OsNiF6 (R-3)

OsNiF6 was built from FePdF6 (R-3; itself a constructed crystal) by replacing Pd by Ni, then replacing Fe by Os.

VASP relaxed the cell in r2SCAN, with PBE PAW potentials (F, Ni, Os), a 520 eV cutoff, Gaussian smearing of 0.1 eV. That geometry also served for PBEsol+SOC (VASP) and PBEsol+U (VASP; U = 5.3 eV on Fe d, U = 6.2 eV on Ni d). A copy was also relaxed with PBEsol (GPAW).

Computing times, on virtual CPUs of a shared Intel Xeon server
Method | k-points | One run
r2SCAN (VASP) | 9×9×9 | not given
r2SCAN (GPAW) | 9×9×9 | 7.1 min on 8 CPUs
PBEsol (GPAW) | 9×9×9 | 2.5 min on 8 CPUs
PBEsol+SOC (VASP) | 9×9×9 | not given
PBEsol+U (VASP) | 9×9×9 | not given
TPSS (VASP) | 9×9×9 | not given
MS-PBEl (VASP) | 9×9×9 | not given
HSE06 (VASP) | 5×5×5 | not given
One run is the wall time to compute the 8-atom cell from scratch, at fixed geometry with those k-points, plus any analysis of its bands, orbitals and charges, which differs between methods.

r2SCAN often misses the gap of magnetic compounds like this one. The density of states is a broadened average over interpolated bands, and can be 20% or more from the value at the Fermi level itself. Bulk OsNiF6 was computed with parallel spins. At its relaxed geometry under PBEsol, one antiparallel start ends about 25 meV per magnetic atom higher, and no other order was tried.

Property | r2SCAN | PBEsol | PBEsol+SOC | PBEsol+U
Formation energy (eV/atom) | −1.957 | −1.609 | n/a | n/a
Spin moment per atom (μB) | 0.50 | 0.50 | 0.45 | 0.50
Volume per atom (Å³) | 12.22 | 12.35 | n/a | n/a
Density of states at E_F (states/eV per atom) | 0.61 | 0.49 | 0.25 | 0.75

It has no band gap in r2SCAN, and the states at the Fermi level are mainly Os d. MS-PBEl in the program VASP disagrees on the volume per atom, giving 13.38 Å³.

At 0 K, the machine-learned potential MACE-MPA-0 finds no imaginary vibration in a supercell of 64 atoms.

The crystal is trigonal, R-3 (No. 148, hexagonal axes), with a = 4.960 Å, c = 13.765 Å. Its sites are F 18f (0.0172, 0.3281, 0.0832); Os 3a (0, 0, 0); Ni 3b (0, 0, 1/2).